Relaxed structures from a DFT study of a free-standing (110) film of 6 cation layers cut from tetragonal (P42/nmc) HfO2; indexed on a 3.6 × 3.6 × 5.2 Å cell, with 2 × (O added as a peroxide) on each face per 26 Å² cell

They can include metastable forms, forms that only their symmetry keeps from distorting, and reference structures, such as a clean host or a free molecule. Many lattices were held, and may come from another functional. Learned potentials proposed many of the starting structures, and made any amorphous part.

A film (12 Hf and 28 O atoms), relaxed in r2SCAN+rVV10:
40
Lattice="5.0421 0 0 0 5.1571 0 0 0 28.5" pbc="T T F"
O 0.515 0.547 7.005
O 3.037 2.057 7.005
O 2.003 3.125 7.005
O 4.524 4.635 7.005
Hf 2.519 0.012 7.963
Hf 5.041 2.591 7.963
O 3.83 1.083 9.199
O 1.309 1.519 9.2
O 3.731 3.662 9.2
O 1.209 4.097 9.199
Hf 5.04 0.011 10.466
Hf 2.52 2.589 10.466
O 1.248 1.048 11.732
O 3.77 1.55 11.73
O 1.27 3.627 11.731
O 3.792 4.129 11.732
Hf 2.519 0.01 12.989
Hf 5.041 2.589 12.989
O 3.781 1.048 14.249
O 1.26 1.55 14.25
O 3.781 3.627 14.251
O 1.26 4.129 14.25
Hf 5.04 0.01 15.511
Hf 2.519 2.589 15.511
O 1.27 1.048 16.769
O 3.792 1.55 16.768
O 1.248 3.627 16.768
O 3.769 4.129 16.77
Hf 2.519 0.01 18.034
Hf 5.04 2.589 18.034
O 3.729 1.083 19.3
O 1.208 1.518 19.301
O 3.829 3.661 19.301
O 1.308 4.096 19.3
Hf 5.04 0.012 20.537
Hf 2.518 2.59 20.537
O 2.002 0.546 21.495
O 4.523 2.056 21.495
O 0.514 3.125 21.495
O 3.035 4.635 21.495
